Relaxed surfaces of ClCd3S3SeZnH (P21/m)

Miller indices refer to the conventional cell with roughly a = 4.1 Å, b = 4.1 Å, c = 27.4 Å, beta = 91.0°. A slab's termination, or an adsorbate's site, needn't be the most stable one. Unless it was free, the lattice is the bulk crystal's, which may come from another functional.

A (001) slab (6 Cd, 2 Cl, 2 H, 6 S, 2 Se and 2 Zn atoms), relaxed in r2SCAN+rVV10:
20
Lattice="4.0524 0 0 0 4.068 0 0 0 40.0689" pbc="T T F"
Cl 1.013 1.552 6.961
Cd 1.013 3.586 8.411
S 3.039 3.586 9.906
Cd 3.039 1.552 11.404
S 1.013 1.553 12.914
Cd 1.013 3.587 14.415
Se 3.039 3.578 16.072
Zn 3.039 1.543 17.429
S 1.013 1.445 18.67
H 1.013 2.707 19.148
H 3.039 1.814 20.921
S 3.039 3.075 21.399
Zn 1.013 2.978 22.64
Se 1.013 0.942 23.997
Cd 3.039 0.933 25.654
S 3.039 2.968 27.155
Cd 1.013 2.969 28.665
S 1.013 0.935 30.163
Cd 3.039 0.935 31.658
Cl 3.039 2.969 33.107

A (001) slab (12 Cd, 4 Cl, 4 H, 12 S, 4 Se and 4 Zn atoms), relaxed in r2SCAN+rVV10 with the first 20 atoms held:
40
Lattice="4.0524 0 0 0 4.068 0 0 0 68.1139" pbc="T T F"
Cl 1.013 1.017 21.213
Cd 1.013 3.051 22.623
S 3.039 3.051 24.098
Cd 3.039 1.017 25.573
S 1.013 1.018 27.056
Cd 1.013 3.053 28.531
Se 3.039 3.044 30.162
Zn 3.039 1.007 31.517
S 1.013 0.935 32.756
H 1.013 2.206 33.193
H 3.039 1.41 34.921
S 3.039 2.681 35.358
Zn 1.013 2.608 36.597
Se 1.013 0.572 37.952
Cd 3.039 0.563 39.583
S 3.039 2.597 41.058
Cd 1.013 2.598 42.541
S 1.013 0.564 44.016
Cd 3.039 0.564 45.491
Cl 3.039 2.598 46.901
H 3.039 1.955 6.929
S 3.039 3.184 7.48
Zn 1.013 3.045 8.724
Se 1.013 1.013 10.084
Cd 3.039 1.015 11.742
S 3.039 3.05 13.244
Cd 1.013 3.052 14.753
S 1.013 1.018 16.25
Cd 3.039 1.018 17.744
Cl 3.039 3.052 19.173
Cl 1.013 0.564 48.941
Cd 1.013 2.598 50.37
S 3.039 2.598 51.864
Cd 3.039 0.563 53.361
S 1.013 0.566 54.87
Cd 1.013 2.6 56.372
Se 3.039 2.602 58.03
Zn 3.039 0.57 59.389
S 1.013 0.432 60.634
H 1.013 1.661 61.185

A (001) slab (12 Cd, 4 Cl, 4 H, 12 S, 4 Se and 4 Zn atoms), relaxed in r2SCAN+rVV10 with the first 22 atoms held:
40
Lattice="4.0524 0 0 0 4.068 0 0 0 67.8002" pbc="T T F"
H 1.013 2.658 19.17
H 3.039 1.862 20.899
S 3.039 3.134 21.335
Zn 1.013 3.061 22.575
Se 1.013 1.024 23.929
Cd 3.039 1.015 25.56
S 3.039 3.05 27.035
Cd 1.013 3.051 28.519
S 1.013 1.017 29.993
Cd 3.039 1.017 31.468
Cl 3.039 3.051 32.879
Cl 1.013 1.017 34.921
Cd 1.013 3.051 36.332
S 3.039 3.051 37.807
Cd 3.039 1.017 39.281
S 1.013 1.018 40.765
Cd 1.013 3.053 42.24
Se 3.039 3.044 43.871
Zn 3.039 1.007 45.225
S 1.013 0.935 46.465
H 1.013 2.206 46.901
H 3.039 1.41 48.63
Cl 1.013 1.525 6.964
Cd 1.013 3.558 8.413
S 3.039 3.558 9.908
Cd 3.039 1.523 11.407
S 1.013 1.524 12.917
Cd 1.013 3.559 14.418
Se 3.039 3.549 16.075
Zn 3.039 1.514 17.432
S 1.013 1.405 18.671
S 3.039 2.663 49.129
Zn 1.013 2.554 50.368
Se 1.013 0.519 51.725
Cd 3.039 0.509 53.382
S 3.039 2.544 54.884
Cd 1.013 2.545 56.393
S 1.013 0.51 57.892
Cd 3.039 0.51 59.387
Cl 3.039 2.543 60.836
